Relaxed surfaces of RbSbO3 (R-3)

Miller indices refer to the conventional cell with roughly a = 5.4 Å, c = 20.4 Å. A slab's termination, or an adsorbate's site, needn't be the most stable one. Unless it was free, the lattice is the bulk crystal's, which may come from another functional.

A (10-14) slab (24 O, 8 Rb and 8 Sb atoms), relaxed in r2SCAN+rVV10:
40
Lattice="5.4203 0 0 0 8.9635 0 0 0 28.241" pbc="T T F"
Rb 5.376 6.776 6.736
O 2.657 6.837 7.332
O 1.022 0.141 7.953
O 3.747 0.872 8.636
Sb 2.678 8.192 8.625
Rb 2.682 3.475 9.019
O 4.36 7.506 9.484
Sb 5.398 0.254 9.653
O 0.615 2.069 10.023
O 1.583 8.071 10.224
O 3.892 3.336 11.363
O 4.875 0.425 11.565
Rb 5.373 6.256 11.91
Sb 0.073 2.302 11.967
O 1.18 3.957 11.985
Rb 2.709 8.149 12.692
O 1.718 1.678 12.914
Sb 2.782 3.397 13.018
O 3.266 5.313 13.341
O 4.413 2.393 13.656
O 1.007 6.571 14.586
O 2.154 3.65 14.9
Sb 2.638 5.567 15.223
O 3.702 7.285 15.328
Rb 2.711 0.814 15.549
Rb 0.048 2.708 16.331
O 4.241 5.006 16.256
Sb 5.347 6.661 16.274
O 0.546 8.539 16.676
O 1.528 5.627 16.878
O 3.837 0.893 18.017
O 4.805 6.894 18.218
Sb 0.022 8.709 18.588
O 1.06 1.457 18.757
Rb 2.738 5.489 19.222
Sb 2.742 0.772 19.616
O 1.673 8.092 19.605
O 4.398 8.823 20.288
O 2.764 2.127 20.909
Rb 0.045 2.188 21.505

A (2-1-16) slab (30 O, 10 Rb and 10 Sb atoms), relaxed in r2SCAN+rVV10:
50
Lattice="8.9635 0 0 -3.2777 8.7974 0 0 0 27.6736" pbc="T T F"
Rb 7.324 2.738 8.165
O 5.013 4.018 9.092
O 6.106 7.303 9.141
O 6.327 0.225 9.18
Rb -0.116 7.85 9.711
O 0.033 1.232 9.791
O -1.307 5.018 9.869
Sb 5.723 5.508 9.926
Sb 4.607 8.365 9.952
O 4.074 6.522 10.439
Rb 4.869 1.89 11.047
O 0.682 3.605 11.415
Sb 0.195 1.721 11.727
O 2.078 1.029 11.796
Sb -0.989 4.604 11.843
O 6.024 5.123 11.825
O 4.822 8.794 11.84
O -0.023 6.35 11.915
O 7.388 2.688 11.978
Rb 2.972 4.593 11.956
O 0.722 8.597 13.514
O 0.463 1.562 13.694
Rb 4.942 6.74 13.665
Sb 2.328 0.854 13.804
O -0.929 4.963 13.818
O 3.337 2.614 13.856
Sb 0.08 6.722 13.87
Rb 6.43 0.836 14.009
O 1.946 6.014 13.98
O -1.591 7.777 14.159
Rb -0.564 2.983 15.718
O 3.984 4.888 15.695
O 2.431 1.227 15.759
O 5.348 2.454 15.848
Sb 3.397 2.973 15.83
O 3.272 7.58 15.834
Sb 2.213 5.855 15.946
O 0.33 6.547 15.878
O 1.726 3.971 16.259
Rb 6.502 5.686 16.627
O 7.297 1.055 17.235
Sb 5.648 2.068 17.747
Sb 3.487 8.009 17.722
O 3.715 2.558 17.804
O 2.375 6.345 17.882
Rb -0.754 8.524 17.963
O 5.266 0.273 18.533
O 5.045 7.352 18.493
O 6.359 3.559 18.581
Rb 4.048 4.838 19.509

A (10-17) slab (30 O, 10 Rb and 10 Sb atoms), relaxed in r2SCAN+rVV10 with the first 20 atoms held:
50
Lattice="5.4203 0 0 -2.7101 12.694 0 0 0 27.833" pbc="T T F"
O 3.236 4.914 11.751
Sb 2.71 2.99 11.909
O 1.632 1.333 12.305
O 1.106 6.526 12.696
Rb 0 11.598 12.692
O 4.314 2.118 12.765
Rb 2.71 9.74 12.768
O 3.789 7.311 13.155
Sb 2.71 5.654 13.552
O 2.185 3.73 13.709
O 0.525 8.964 14.124
Sb 0 7.04 14.281
O -1.079 5.383 14.678
Rb 2.71 1.096 15.141
Rb 0 2.954 15.065
O 1.604 6.168 15.137
O -1.604 10.576 15.068
O 1.079 11.361 15.528
Sb 0 9.704 15.924
O -0.525 7.78 16.082
Rb 2.679 8.409 7.663
Rb 2.696 1.695 8.044
O -1.666 11.089 7.969
O -0.045 8.709 8.056
O 1.058 11.943 8.377
Sb -0.02 10.386 8.886
O 0.558 0.875 9.373
Sb 2.696 11.69 9.554
O 1.657 10.011 9.919
O 3.791 2.443 10.314
O -1.121 10.781 10.436
Rb -0.029 5.859 10.467
O 1.069 3.296 10.789
Sb 0.002 1.657 11.174
O 2.156 12.416 11.318
O 0.554 0.278 16.515
Sb 2.708 11.037 16.659
O 1.641 9.398 17.044
O 3.831 1.913 17.397
Rb 2.74 6.835 17.366
O -1.081 10.251 17.519
O 1.053 2.683 17.914
Sb 0.014 1.004 18.279
O 2.152 11.819 18.46
Sb 2.73 2.308 18.947
O 1.652 0.751 19.456
O 2.755 3.985 19.776
Rb 0.014 10.999 19.789
O 4.376 1.605 19.864
Rb 0.031 4.285 20.17
